Relaxed point defects in Al6C3N2 (R-3m)

Each is one defect in a periodic cell, named by the atoms that it adds and removes. Nearby atoms may have rearranged, and its site needn't be the most stable one. Unless it was free, the lattice is the bulk crystal's, which may come from another functional.

One N vacancy (Al54C27N17, charge -3), loosely relaxed in r2SCAN:
98
Lattice="-4.8848 -8.4607 0 4.8848 -8.4607 0 0 -1.8802 13.4188" pbc="T T T"
C -3.253 -11.283 0.011
C 1.66 -8.446 0
C -0.009 -5.609 0.037
C -1.603 -2.852 0.038
C -3.167 -5.592 0.093
C -1.686 -13.999 0.197
C -4.821 -8.572 0.201
Al 0.026 -13.245 0.937
Al 1.715 -10.315 0.933
Al -3.316 -7.462 0.937
Al 0.065 -7.466 0.931
Al -1.625 -10.342 0.954
Al 3.389 -7.448 0.968
Al -1.605 -4.692 1.031
Al 1.596 -4.704 1.009
Al -0.019 -1.915 1.012
N 0.01 -13.169 2.8
N -1.634 -10.346 2.796
N 1.641 -10.339 2.787
N -3.261 -7.515 2.799
N 0.006 -7.519 2.784
N 3.263 -7.518 2.816
N -1.628 -4.703 2.866
N 1.592 -4.692 2.857
N -0.009 -1.924 2.859
Al 0.003 -16.936 3.49
Al -1.632 -14.094 3.487
Al 1.626 -14.11 3.502
Al -3.265 -11.29 3.516
Al 0.01 -11.286 3.466
Al 3.255 -11.293 3.524
Al -1.632 -8.453 3.47
Al 1.634 -8.458 3.479
Al -0.008 -5.643 3.513
C -0.011 -16.934 5.438
C -1.63 -14.103 5.434
C 1.617 -14.118 5.442
C 0.002 -11.282 5.411
C -1.64 -8.463 5.418
C 1.625 -8.46 5.424
C -0.007 -5.651 5.439
C -3.254 -11.284 5.454
C 3.251 -11.29 5.457
Al -0.004 -13.161 5.785
Al -1.625 -10.342 5.784
Al 1.623 -10.34 5.804
Al -3.279 -7.54 5.798
Al -0.014 -7.53 5.8
Al 3.253 -7.527 5.789
Al -1.642 -4.717 5.804
Al 1.615 -4.712 5.794
Al -0.009 -1.886 5.804
Al -1.636 -14.094 7.616
Al 1.606 -14.115 7.626
Al -3.251 -11.292 7.615
Al -0.009 -11.287 7.627
Al 3.242 -11.299 7.637
Al -1.646 -8.474 7.633
Al 1.61 -8.462 7.64
Al -0.014 -5.652 7.614
Al -0.025 -16.937 7.71
C -0.015 -13.165 8.002
C -1.637 -10.35 8.003
C 1.614 -10.346 7.974
C -3.278 -7.536 8.027
C -0.028 -7.528 7.98
C 3.23 -7.513 8.025
C -1.648 -4.726 7.981
C 1.607 -4.713 7.987
C -0.007 -1.908 8.027
Al -0.015 -13.159 9.944
Al -1.634 -10.358 9.946
Al 1.62 -10.348 9.903
Al -0.049 -7.52 9.924
Al -1.651 -4.746 9.922
Al 1.616 -4.708 9.929
Al -3.212 -7.499 9.971
Al 3.1 -7.37 9.953
Al 0.051 -2.091 9.952
N 1.506 -8.437 10.55
N 1.641 -14.09 10.63
N -1.69 -13.999 10.628
N -3.202 -11.386 10.63
N 3.218 -11.404 10.55
N 0.013 -11.275 10.609
N -1.608 -8.459 10.631
N -0.012 -5.649 10.623
Al -0.214 -17.049 11.581
Al 3.397 -10.92 12.318
Al 2.007 -8.523 12.32
Al 0.037 -11.264 12.444
Al -1.609 -14.159 12.465
Al 1.66 -14.133 12.474
Al -3.295 -11.244 12.468
Al -1.637 -8.422 12.474
Al -0.004 -5.646 12.467
C 0.025 -13.147 13.406
C -1.603 -10.332 13.403

One N vacancy (Al54C27N17, charge -1), loosely relaxed in r2SCAN:
98
Lattice="-4.8848 -8.4607 0 4.8848 -8.4607 0 0 -1.8802 13.4188" pbc="T T T"
C 1.606 -14.076 0.042
C 3.229 -11.288 0.003
C -1.627 -8.477 0.027
C -0.049 -5.638 0.002
C 1.585 -2.81 0.012
C 4.821 -8.494 0.073
C 3.117 -5.591 0.119
Al -0.062 -13.236 0.951
Al -1.683 -10.347 0.957
Al 1.603 -10.35 0.979
Al -3.337 -7.497 0.963
Al -0.039 -7.511 0.975
Al 3.267 -7.468 0.963
Al -1.657 -4.716 0.97
Al 1.561 -4.677 1.032
Al -0.016 -1.881 0.991
N -0.032 -13.176 2.797
N -1.659 -10.352 2.797
N 1.608 -10.347 2.807
N -3.288 -7.523 2.802
N -0.024 -7.521 2.807
N 3.233 -7.518 2.809
N -1.657 -4.705 2.806
N -0.023 -1.891 2.826
N 1.577 -4.688 2.86
Al -0.022 -16.921 3.495
Al -1.652 -14.103 3.501
Al 1.606 -14.1 3.495
Al -3.277 -11.28 3.515
Al -0.017 -11.29 3.484
Al 3.244 -11.286 3.502
Al -1.643 -8.466 3.488
Al 1.62 -8.455 3.492
Al -0.026 -5.639 3.511
C 0.012 -16.923 5.44
C -1.621 -14.106 5.438
C 1.634 -14.103 5.436
C -3.247 -11.283 5.448
C 0.014 -11.283 5.419
C 3.268 -11.277 5.441
C -1.618 -8.463 5.428
C 1.643 -8.459 5.432
C -0.001 -5.643 5.436
Al 0 -13.161 5.788
Al -1.616 -10.347 5.788
Al 1.634 -10.34 5.789
Al -3.252 -7.526 5.779
Al 0.011 -7.521 5.791
Al 3.271 -7.526 5.775
Al -1.624 -4.7 5.793
Al 1.627 -4.711 5.798
Al 0.011 -1.876 5.779
Al -1.618 -14.104 7.617
Al 1.631 -14.089 7.61
Al -3.23 -11.294 7.606
Al 0.018 -11.285 7.62
Al 3.263 -11.279 7.622
Al -1.601 -8.476 7.604
Al 1.645 -8.463 7.624
Al 0.005 -5.645 7.611
Al 0.011 -16.925 7.678
C 0.003 -13.163 7.993
C -1.614 -10.349 7.977
C 1.638 -10.34 7.999
C -3.237 -7.522 8.002
C 0.013 -7.524 7.986
C 3.269 -7.523 8.046
C -1.623 -4.701 7.996
C 1.63 -4.715 7.977
C 0.019 -1.891 8.028
Al 0.005 -13.159 9.918
Al -1.591 -10.363 9.897
Al 1.66 -10.33 9.928
Al 0.054 -7.515 9.917
Al -3.005 -7.415 9.874
Al -1.591 -4.698 9.924
Al 1.659 -4.737 9.908
Al 0.096 -2.112 9.916
Al 3.18 -7.427 9.969
N -1.64 -14.064 10.622
N 1.685 -14.081 10.62
N -3.174 -11.399 10.575
N 0.038 -11.28 10.612
N 3.303 -11.289 10.645
N -1.518 -8.445 10.584
N 1.645 -8.445 10.646
N 0.024 -5.644 10.614
Al 0.289 -17.008 12.021
Al -0.019 -11.283 12.442
Al -3.295 -11.102 12.385
Al -1.767 -8.534 12.408
Al -0.005 -5.637 12.449
Al -1.638 -14.159 12.456
Al 1.572 -14.133 12.455
Al 3.256 -11.264 12.486
Al 1.622 -8.423 12.487
C -0.031 -13.168 13.404
C 1.6 -10.34 13.411

One N vacancy (Al54C27N17, charge -2, atomic moments summing to 0.4 μB), loosely relaxed in r2SCAN:
98
Lattice="-4.8848 -8.4607 0 4.8848 -8.4607 0 0 -1.8802 13.4188" pbc="T T T"
C 1.611 -14.115 0.017
C 3.23 -11.317 -0.001
C -0.042 -5.649 0.001
C 1.602 -2.838 0.004
C 3.13 -5.612 0.137
C -0.035 -0.128 0.134
Al -0.048 -13.265 0.93
Al -1.665 -10.366 0.948
Al -3.368 -7.514 0.932
Al 1.618 -10.37 0.961
Al -0.028 -7.522 0.96
Al 3.308 -7.494 0.953
Al -1.665 -4.723 0.967
Al 1.579 -4.694 1.022
Al -0.019 -1.93 1.022
N -0.024 -13.185 2.783
N -1.656 -10.359 2.79
N 1.613 -10.357 2.798
N -3.287 -7.533 2.786
N -0.02 -7.532 2.797
N 3.244 -7.531 2.808
N -1.654 -4.715 2.807
N 1.58 -4.696 2.854
N -0.018 -1.924 2.855
Al -0.015 -16.937 3.499
Al -1.65 -14.11 3.495
Al 1.607 -14.115 3.491
Al -3.273 -11.293 3.526
Al -0.014 -11.3 3.479
Al 3.242 -11.298 3.512
Al -1.649 -8.469 3.482
Al 1.626 -8.467 3.487
Al -0.024 -5.649 3.507
C 0.012 -16.918 5.445
C -1.624 -14.103 5.435
C 1.632 -14.099 5.43
C 0.009 -11.28 5.416
C 3.265 -11.275 5.448
C -1.62 -8.461 5.423
C 1.645 -8.458 5.431
C -0.002 -5.643 5.432
C -3.249 -11.277 5.456
Al 0 -13.158 5.795
Al -1.62 -10.342 5.799
Al 1.631 -10.339 5.801
Al -3.25 -7.52 5.799
Al 0.009 -7.524 5.798
Al 3.271 -7.522 5.788
Al -1.627 -4.697 5.807
Al 1.625 -4.704 5.802
Al 0.006 -1.871 5.792
Al -1.62 -14.097 7.629
Al 1.634 -14.086 7.627
Al -3.244 -11.279 7.626
Al 0.014 -11.276 7.637
Al 3.271 -11.269 7.64
Al -1.607 -8.464 7.628
Al 1.651 -8.455 7.643
Al 0.005 -5.64 7.614
Al 0.018 -16.914 7.696
C 0.002 -13.156 7.989
C -1.619 -10.341 7.99
C 1.638 -10.335 8.002
C -3.232 -7.509 8.013
C 0.015 -7.518 7.983
C -1.619 -4.693 7.984
C 1.627 -4.703 7.975
C 3.271 -7.513 8.061
C 0.015 -1.875 8.06
Al 0.01 -13.145 9.922
Al -1.606 -10.343 9.922
Al 1.66 -10.325 9.939
Al 0.047 -7.507 9.919
Al -3.073 -7.42 9.93
Al -1.592 -4.672 9.918
Al 1.637 -4.697 9.909
Al 3.202 -7.417 10.003
Al 0.066 -1.982 10
N -1.666 -14.008 10.602
N 1.705 -14.004 10.589
N -3.193 -11.364 10.603
N 0.028 -11.269 10.606
N 3.277 -11.307 10.635
N -1.501 -8.447 10.59
N 1.618 -8.434 10.635
N 0.02 -5.631 10.61
Al 0.192 -16.809 11.751
Al -1.596 -14.206 12.426
Al 1.547 -14.17 12.41
Al -0.014 -11.292 12.432
Al -3.327 -11.212 12.427
Al -1.723 -8.5 12.41
Al -0.008 -5.649 12.443
Al 3.289 -11.264 12.472
Al 1.663 -8.445 12.473
C -0.02 -13.17 13.407
C -1.645 -10.36 13.406
C 1.612 -10.354 13.409

One C vacancy (Al54C26N18, charge -4), loosely relaxed in r2SCAN:
98
Lattice="-4.8848 -8.4607 0 4.8848 -8.4607 0 0 -1.8802 13.4188" pbc="T T T"
C 1.656 -14.037 0.001
C -1.56 -8.467 0.005
C -0.002 -5.64 0.023
C 1.662 -2.879 -0.001
Al -0.003 -13.238 0.916
Al -1.698 -10.301 0.917
Al 1.685 -10.307 0.915
Al -3.453 -7.636 0.976
Al 3.46 -7.629 0.965
Al 0 -7.535 0.967
Al -1.643 -4.693 0.968
Al 1.64 -4.693 0.961
Al 0.011 -1.655 0.969
N -0.006 -13.173 2.774
N -1.64 -10.339 2.776
N 1.63 -10.338 2.774
N -3.227 -7.504 2.84
N -0.004 -7.518 2.816
N 3.22 -7.504 2.832
N -1.629 -4.704 2.816
N 1.62 -4.705 2.811
N -0.004 -1.921 2.834
Al -0.004 -11.282 3.441
Al -0.001 -16.922 3.459
Al -1.636 -14.108 3.477
Al 1.633 -14.107 3.479
Al -3.266 -11.284 3.478
Al 3.262 -11.283 3.48
Al -1.631 -8.454 3.479
Al 1.629 -8.453 3.477
Al -0.001 -5.64 3.485
C 0.002 -16.92 5.416
C -1.626 -14.097 5.423
C 1.631 -14.096 5.425
C -3.251 -11.28 5.425
C 0.002 -11.278 5.395
C 3.256 -11.279 5.426
C -1.622 -8.461 5.427
C 1.628 -8.46 5.426
C 0.003 -5.64 5.429
Al -0.001 -13.156 5.78
Al -1.627 -10.342 5.787
Al 1.624 -10.342 5.788
Al -3.259 -7.521 5.778
Al -0.001 -7.521 5.787
Al 3.256 -7.521 5.779
Al -1.629 -4.698 5.797
Al 1.627 -4.698 5.795
Al -0.001 -1.879 5.786
Al 0.001 -16.921 7.628
Al -1.627 -14.101 7.619
Al 1.629 -14.101 7.619
Al -3.256 -11.278 7.635
Al 0.001 -11.279 7.628
Al 3.259 -11.278 7.638
Al -1.624 -8.458 7.626
Al 1.627 -8.457 7.628
Al 0.002 -5.643 7.635
C -0.002 -13.16 7.986
C -1.627 -10.339 7.989
C 1.622 -10.339 7.988
C -3.256 -7.52 7.989
C -0.002 -7.521 8.02
C 3.252 -7.52 7.989
C -1.631 -4.703 7.99
C 1.626 -4.703 7.991
C -0.002 -1.879 7.999
Al 0.001 -13.159 9.93
Al -1.628 -10.346 9.937
Al 1.632 -10.346 9.936
Al -3.262 -7.516 9.935
Al 3.266 -7.517 9.936
Al -1.633 -4.693 9.936
Al 1.637 -4.692 9.938
Al 0.004 -7.517 9.974
Al 0.001 -1.877 9.956
N 0.005 -16.879 10.582
N -1.62 -14.095 10.603
N 1.629 -14.095 10.598
N -3.22 -11.295 10.582
N 0.005 -11.281 10.599
N 3.229 -11.296 10.577
N -1.63 -8.462 10.641
N 1.641 -8.461 10.64
N 0.006 -5.627 10.641
Al -0.004 -17.142 12.448
Al 1.641 -14.106 12.446
Al 0.001 -11.264 12.447
Al -3.457 -11.172 12.449
Al 3.454 -11.17 12.441
Al -1.641 -14.106 12.453
Al -1.685 -8.493 12.5
Al 1.698 -8.499 12.499
Al 0.002 -5.562 12.499
C 0 -13.159 13.392
C 1.56 -10.333 13.41
C 3.221 -7.458 13.415
C -1.657 -4.763 13.411

One C vacancy (Al54C26N18, charge +2), loosely relaxed in r2SCAN:
98
Lattice="-4.8848 -8.4607 0 4.8848 -8.4607 0 0 -1.8802 13.4188" pbc="T T T"
Al 0.001 -13.168 0.978
Al -1.627 -10.344 0.985
Al 1.627 -10.343 0.984
Al -3.26 -7.519 0.971
Al 0 -7.523 0.986
Al 3.263 -7.519 0.976
Al -1.628 -4.702 0.982
Al 1.63 -4.702 0.985
Al 0.001 -1.881 0.977
N -0.005 -13.169 2.799
N -1.636 -10.345 2.804
N 1.626 -10.344 2.802
N -3.271 -7.53 2.804
N -0.004 -7.529 2.807
N 3.266 -7.53 2.811
N -1.638 -4.702 2.804
N 1.629 -4.703 2.807
N -0.002 -1.869 2.809
Al 0.002 -16.922 3.412
Al -1.624 -14.1 3.501
Al 1.62 -14.1 3.493
Al -3.252 -11.281 3.501
Al -0.002 -11.284 3.496
Al 3.248 -11.279 3.495
Al -1.628 -8.47 3.494
Al 1.626 -8.47 3.497
Al -0.002 -5.643 3.502
C -1.609 -14.125 5.433
C 1.606 -14.121 5.423
C -3.266 -11.255 5.433
C 0.001 -11.284 5.421
C 3.264 -11.249 5.424
C -1.655 -8.472 5.425
C 1.661 -8.471 5.426
C 0.005 -5.64 5.422
Al -0.005 -13.152 5.799
Al -1.62 -10.352 5.798
Al 1.613 -10.349 5.798
Al -0.001 -7.512 5.792
Al -1.62 -4.706 5.792
Al 1.626 -4.703 5.785
Al -3.257 -7.522 5.86
Al 3.26 -7.524 5.859
Al 0 -1.877 5.858
Al -1.625 -14.078 7.619
Al 1.626 -14.078 7.626
Al -3.234 -11.291 7.618
Al 0.002 -11.283 7.632
Al 3.237 -11.288 7.622
Al -1.608 -8.477 7.625
Al 1.613 -8.475 7.622
Al 0.004 -5.64 7.609
Al 0.002 -16.921 7.99
C -0.002 -13.162 7.989
C -1.628 -10.345 7.987
C 1.625 -10.343 7.986
C -3.256 -7.522 7.963
C -0.001 -7.519 7.976
C 3.255 -7.521 7.96
C -1.627 -4.703 7.976
C 1.625 -4.703 7.981
C 0 -1.881 7.959
Al 0.004 -13.155 9.91
Al -1.619 -10.343 9.908
Al 1.628 -10.342 9.908
Al -3.207 -7.495 9.929
Al 0.004 -7.514 9.902
Al 3.216 -7.493 9.93
Al -1.618 -4.703 9.903
Al 1.628 -4.702 9.905
Al 0.006 -1.931 9.927
N 0.008 -16.918 10.546
N -1.626 -14.101 10.602
N 1.642 -14.1 10.601
N -3.253 -11.282 10.6
N 0.009 -11.277 10.608
N 3.27 -11.282 10.599
N -1.618 -8.452 10.601
N 1.635 -8.451 10.601
N 0.008 -5.638 10.6
Al 0.003 -16.92 12.39
Al -1.626 -14.099 12.425
Al 1.633 -14.099 12.423
Al -3.25 -11.284 12.423
Al 0.003 -11.281 12.425
Al 3.259 -11.283 12.423
Al -1.62 -8.46 12.424
Al 1.629 -8.46 12.424
Al 0.004 -5.641 12.42
C -1.622 -15.987 13.403
C 0.002 -13.163 13.408
C -4.882 -10.337 13.4
C -1.628 -10.341 13.412
C 1.633 -10.34 13.413
C -3.257 -7.525 13.4
C 0.003 -7.522 13.415
C -1.625 -4.7 13.414
C 1.629 -4.701 13.415

One C vacancy (Al54C26N18, charge -2), relaxed in r2SCAN:
98
Lattice="-4.8848 -8.4607 0 4.8848 -8.4607 0 0 -1.8802 13.4188" pbc="T T T"
C -3.211 -11.357 -0.001
C 1.632 -8.447 0.019
C -0.014 -5.646 0.012
C -1.609 -2.809 0.021
Al -0.004 -13.198 0.947
Al -1.655 -10.328 0.948
Al 1.693 -10.301 0.949
Al -3.488 -7.668 1.049
Al -0.013 -7.517 0.988
Al 3.381 -7.459 1.008
Al -1.626 -4.715 0.991
Al 1.633 -4.696 0.981
Al 0.129 -1.788 1.007
N -0.008 -13.169 2.784
N -1.636 -10.342 2.785
N 1.63 -10.337 2.786
N -0.013 -7.522 2.814
N 3.214 -7.5 2.846
N -1.637 -4.709 2.815
N 1.619 -4.704 2.813
N -0.001 -1.92 2.844
N -3.236 -7.509 2.866
Al -0.01 -16.925 3.496
Al -1.637 -14.096 3.509
Al 1.628 -14.104 3.505
Al -3.256 -11.288 3.51
Al 0.003 -11.279 3.474
Al 3.257 -11.286 3.499
Al -1.632 -8.46 3.506
Al 1.62 -8.455 3.5
Al -0.004 -5.642 3.503
C -0.001 -16.921 5.43
C -1.625 -14.095 5.435
C 1.63 -14.097 5.435
C -3.249 -11.281 5.436
C 0.005 -11.278 5.409
C 3.259 -11.28 5.43
C -1.625 -8.463 5.436
C 1.625 -8.46 5.43
C 0.002 -5.641 5.43
Al 0 -13.155 5.789
Al -1.624 -10.343 5.798
Al 1.628 -10.341 5.793
Al -3.259 -7.521 5.788
Al -0.004 -7.521 5.793
Al 3.252 -7.521 5.786
Al -1.628 -4.698 5.799
Al 1.625 -4.7 5.803
Al 0.001 -1.881 5.796
Al -0.001 -16.919 7.621
Al -1.624 -14.099 7.612
Al 1.629 -14.102 7.616
Al -3.252 -11.279 7.629
Al 0.004 -11.279 7.622
Al 3.26 -11.278 7.629
Al -1.628 -8.458 7.623
Al 1.625 -8.457 7.617
Al 0 -5.644 7.625
C -0.001 -13.159 7.984
C -1.625 -10.34 7.985
C 1.625 -10.337 7.979
C -3.258 -7.52 7.987
C -0.004 -7.521 8.005
C 3.249 -7.518 7.978
C -1.63 -4.703 7.981
C 1.625 -4.705 7.98
C 0.002 -1.879 7.986
Al 0.006 -13.158 9.911
Al -1.62 -10.343 9.916
Al 1.632 -10.341 9.909
Al -3.258 -7.514 9.917
Al -0.001 -7.521 9.94
Al 3.257 -7.509 9.904
Al -1.629 -4.693 9.91
Al 1.637 -4.705 9.905
Al 0.012 -1.875 9.92
N 0.001 -16.879 10.572
N -1.617 -14.093 10.602
N 1.638 -14.092 10.6
N -3.213 -11.301 10.569
N 0.012 -11.278 10.6
N 3.237 -11.289 10.55
N -1.629 -8.461 10.629
N 1.638 -8.458 10.628
N 0.007 -5.631 10.628
Al -0.131 -17.013 12.408
Al -1.632 -14.103 12.434
Al 1.626 -14.086 12.425
Al -3.38 -11.341 12.407
Al 0.013 -11.281 12.426
Al 3.49 -11.13 12.366
Al -1.692 -8.498 12.466
Al 1.656 -8.472 12.465
Al 0.004 -5.603 12.465
C 1.61 -15.991 13.394
C 0.015 -13.152 13.401
C -1.634 -10.352 13.396
C 3.21 -7.443 13.415

One interstitial N atom (Al54C27N19, charge +1), loosely relaxed in r2SCAN:
100
Lattice="-4.8848 -8.4607 0 4.8848 -8.4607 0 0 -1.8802 13.4188" pbc="T T T"
C -1.641 -8.469 0.003
C 3.244 -5.651 0.012
Al 1.575 -10.33 0.938
Al -1.648 -4.761 0.939
Al 0.034 -1.858 0.899
Al -0.02 -13.175 0.997
Al -1.639 -10.35 0.998
Al -3.269 -7.526 0.994
Al -0.015 -7.532 1.004
Al 3.247 -7.528 0.996
Al 1.619 -4.71 1
N -1.649 -4.74 2.749
N 0.048 -1.853 2.69
N -0.025 -13.177 2.814
N -1.638 -10.35 2.813
N 1.593 -10.345 2.752
N -3.269 -7.527 2.809
N -0.011 -7.529 2.825
N 3.234 -7.541 2.815
N 1.6 -4.711 2.817
Al 3.279 -11.278 3.102
Al -0.005 -16.93 3.492
Al -1.651 -14.115 3.527
Al 1.606 -14.11 3.508
Al -3.267 -11.281 3.492
Al -0.014 -11.298 3.508
Al -1.642 -8.47 3.522
Al 1.617 -8.487 3.51
Al -0.027 -5.641 3.511
C 3.634 -11.071 4.968
C -0.005 -16.873 5.426
C 1.578 -14.12 5.427
C -3.224 -11.308 5.425
C -0.04 -11.314 5.429
C 1.626 -8.505 5.447
C -0.041 -5.621 5.45
C -1.666 -14.124 5.456
C -1.634 -8.465 5.454
Al -0.037 -13.182 5.818
Al -1.632 -10.348 5.821
Al -3.262 -7.517 5.82
Al -0.005 -7.523 5.817
Al 3.233 -7.54 5.818
Al 1.6 -4.71 5.816
Al 0.193 -1.762 5.874
N 2.912 -11.479 5.967
Al 1.442 -10.317 5.957
Al -1.705 -4.871 5.954
Al -1.662 -14.119 7.636
Al -1.643 -8.467 7.635
Al -0.031 -16.901 7.686
Al 1.564 -14.13 7.722
Al -3.259 -11.315 7.686
Al -0.06 -11.322 7.719
Al 1.613 -8.453 7.7
Al -0.004 -5.657 7.696
Al 3.21 -11.304 7.84
C -0.047 -13.187 8.026
C -1.661 -10.344 8.006
C -3.277 -7.544 8.013
C -0.021 -7.532 8.006
C 3.229 -7.527 8.018
C 1.605 -4.718 8.017
C -0.018 -1.887 7.975
C 1.554 -10.338 8.054
C -1.664 -4.76 8.054
Al -0.032 -13.18 9.947
Al -1.646 -10.339 9.924
Al -3.265 -7.538 9.934
Al -0.017 -7.532 9.93
Al 3.24 -7.523 9.937
Al 1.619 -4.717 9.936
Al 0.006 -1.873 9.921
Al 1.58 -10.331 9.968
Al -1.645 -4.747 9.969
N -0.01 -16.931 10.613
N -1.642 -14.113 10.628
N 1.609 -14.116 10.628
N -3.266 -11.281 10.605
N -0.025 -11.289 10.628
N 3.247 -11.287 10.591
N -1.635 -8.47 10.619
N 1.615 -8.46 10.629
N -0.006 -5.656 10.626
Al -0.013 -16.931 12.432
Al -1.642 -14.113 12.444
Al 1.6 -14.121 12.443
Al -3.247 -11.277 12.42
Al -0.03 -11.283 12.441
Al 3.247 -11.273 12.417
Al -1.636 -8.488 12.433
Al 1.622 -8.461 12.446
Al 0.006 -5.662 12.439
C 1.608 -15.995 13.407
C -0.02 -13.174 13.41
C 3.245 -13.17 13.413
C 1.618 -10.342 13.407
C 4.875 -10.336 13.391
C -0.006 -7.537 13.416
C 1.631 -4.713 13.399

One interstitial N atom (Al54C27N19, charge +3), loosely relaxed in r2SCAN:
100
Lattice="-4.8848 -8.4607 0 4.8848 -8.4607 0 0 -1.8802 13.4188" pbc="T T T"
Al 1.626 -10.31 0.888
Al 0.001 -13.18 0.961
Al -1.634 -10.341 0.968
Al -3.26 -7.533 0.988
Al -0.001 -7.518 0.967
Al 3.253 -7.518 0.966
Al -1.632 -4.72 0.961
Al 1.627 -4.701 0.982
Al 0.001 -1.88 0.967
N 1.619 -10.267 2.689
N 0.003 -13.169 2.785
N -1.613 -10.368 2.796
N -3.264 -7.552 2.81
N -0.013 -7.511 2.787
N 3.257 -7.509 2.786
N -1.644 -4.708 2.783
N 1.622 -4.704 2.803
N -0.027 -1.906 2.794
Al 0.058 -11.293 3.323
Al 3.194 -11.289 3.317
Al -0.024 -16.94 3.483
Al -1.626 -14.096 3.478
Al 1.628 -14.114 3.497
Al -3.261 -11.292 3.48
Al -1.612 -8.476 3.481
Al 1.627 -8.434 3.45
Al -0.007 -5.636 3.484
N 1.575 -11.706 4.834
C 2.91 -11.342 5.323
C -0.059 -16.999 5.423
C 1.644 -14.231 5.443
C -1.611 -14.067 5.421
C -3.265 -11.292 5.422
C 0.296 -11.31 5.356
C -1.574 -8.526 5.421
C 1.631 -8.372 5.383
C -0.005 -5.616 5.426
Al -1.594 -10.393 5.822
Al -3.265 -7.66 5.79
Al -0.001 -7.496 5.806
Al 3.26 -7.497 5.814
Al 1.627 -4.714 5.791
Al -0.057 -1.935 5.831
Al 0.037 -13.288 5.876
Al -1.646 -4.817 5.866
Al 1.646 -10.063 6.109
Al -0.021 -16.951 7.628
Al 1.639 -14.207 7.645
Al -3.257 -11.297 7.612
Al -1.609 -8.487 7.622
Al -1.638 -14.078 7.654
Al 0.017 -5.623 7.65
Al 0.038 -11.295 7.84
Al 1.626 -8.318 7.842
Al 3.216 -11.306 7.867
C -1.607 -10.381 7.945
C -0.031 -1.923 7.949
C 0.035 -13.182 7.963
C -3.26 -7.608 7.99
C -0.041 -7.489 8.014
C 3.289 -7.487 8.011
C -1.656 -4.726 7.974
C 1.627 -4.697 7.995
C 1.626 -10.26 8.056
Al 0.018 -13.194 9.927
Al -1.641 -10.344 9.908
Al -3.256 -7.562 9.915
Al -0.034 -7.499 9.944
Al 3.293 -7.498 9.942
Al -1.631 -4.739 9.932
Al 1.632 -4.698 9.92
Al 0.016 -1.883 9.912
Al 1.628 -10.297 10
N 0.006 -16.94 10.599
N -1.608 -14.089 10.6
N 1.636 -14.126 10.59
N -3.251 -11.271 10.588
N 0.009 -11.283 10.569
N 3.259 -11.283 10.568
N -1.625 -8.48 10.598
N 1.634 -8.427 10.598
N -0.002 -5.63 10.603
Al 0.007 -16.934 12.421
Al -1.625 -14.097 12.422
Al 1.63 -14.118 12.416
Al -3.255 -11.279 12.416
Al -0.019 -11.276 12.4
Al 3.276 -11.277 12.399
Al -1.633 -8.475 12.42
Al 1.629 -8.439 12.422
Al 0.001 -5.637 12.425
C -1.626 -15.978 13.398
C -0.002 -13.162 13.386
C -1.629 -10.348 13.401
C 1.628 -10.324 13.356
C -3.257 -7.535 13.402
C -0.004 -7.518 13.398
C -1.628 -4.701 13.386
C 1.628 -4.7 13.403
C -0.001 -1.887 13.4

One interstitial N atom (Al54C27N19, charge -1), loosely relaxed in r2SCAN:
100
Lattice="-4.8848 -8.4607 0 4.8848 -8.4607 0 0 -1.8802 13.4188" pbc="T T T"
C -0.015 -11.299 -0.001
C 1.606 -2.837 0.001
Al 0.016 -13.18 1.002
Al -1.647 -10.351 0.992
Al 1.624 -10.376 1
Al -3.288 -7.515 0.983
Al -0.011 -7.517 0.98
Al 3.239 -7.523 0.985
Al -1.644 -4.666 0.975
Al 1.579 -4.716 0.999
Al -0.032 -1.916 1.005
N 2.445 -12.917 2.612
N -0.85 -4.412 2.619
N -0.138 -13.165 2.809
N -1.644 -10.316 2.805
N 1.584 -10.245 2.804
N -3.3 -7.51 2.804
N -0.013 -7.5 2.801
N 3.232 -7.51 2.806
N 1.724 -4.7 2.806
N 0.017 -1.776 2.806
Al -0.02 -16.912 3.505
Al -1.65 -14.097 3.515
Al 1.421 -14.135 3.539
Al -3.278 -11.269 3.494
Al -0.009 -11.276 3.495
Al 3.242 -11.289 3.454
Al 1.611 -8.451 3.503
Al -1.65 -8.434 3.502
Al 0.167 -5.66 3.533
C -0.02 -16.925 5.433
C -1.644 -14.109 5.443
C 1.596 -14.121 5.445
C -3.272 -11.284 5.422
C -0.014 -11.286 5.422
C 3.24 -11.298 5.396
C -1.645 -8.464 5.425
C 1.615 -8.464 5.43
C -0.001 -5.657 5.44
Al -0.027 -13.161 5.811
Al 1.615 -10.351 5.768
Al -1.647 -10.346 5.779
Al -3.278 -7.54 5.808
Al -0.018 -7.537 5.803
Al 3.237 -7.526 5.8
Al -1.65 -4.721 5.754
Al 1.616 -4.699 5.808
Al -0.026 -1.891 5.769
Al -0.022 -16.934 7.611
Al -1.646 -14.11 7.616
Al 1.609 -14.112 7.61
Al -3.275 -11.28 7.608
Al -0.014 -11.281 7.611
Al 3.239 -11.298 7.592
Al -1.645 -8.47 7.621
Al 1.614 -8.472 7.611
Al -0.016 -5.649 7.61
C -0.022 -13.165 7.986
C -1.648 -10.351 7.984
C 1.613 -10.353 7.975
C -3.279 -7.535 7.984
C -0.019 -7.532 7.982
C 3.235 -7.529 7.984
C -1.65 -4.715 7.973
C 1.608 -4.704 7.984
C -0.026 -1.894 7.974
Al -0.017 -13.169 9.905
Al -1.643 -10.352 9.905
Al 1.619 -10.351 9.894
Al -3.275 -7.536 9.901
Al -0.014 -7.535 9.9
Al 3.24 -7.535 9.899
Al -1.644 -4.708 9.893
Al 1.614 -4.708 9.903
Al -0.022 -1.891 9.893
N -0.019 -16.936 10.59
N -1.64 -14.11 10.615
N 1.614 -14.11 10.598
N -3.27 -11.289 10.612
N -0.009 -11.29 10.614
N 3.244 -11.287 10.599
N -1.64 -8.473 10.6
N 1.621 -8.474 10.593
N -0.01 -5.649 10.599
Al -0.016 -16.935 12.408
Al -1.644 -14.133 12.439
Al 1.609 -14.113 12.416
Al -3.284 -11.29 12.434
Al -0.005 -11.292 12.436
Al 3.241 -11.291 12.42
Al -1.648 -8.471 12.421
Al 1.612 -8.473 12.411
Al -0.015 -5.652 12.416
C 1.597 -16.014 13.355
C 3.236 -13.149 13.364
C -1.647 -10.354 13.417
C 1.614 -10.348 13.405
C 4.863 -10.349 13.403
C -0.009 -7.554 13.357
C 3.239 -7.54 13.395
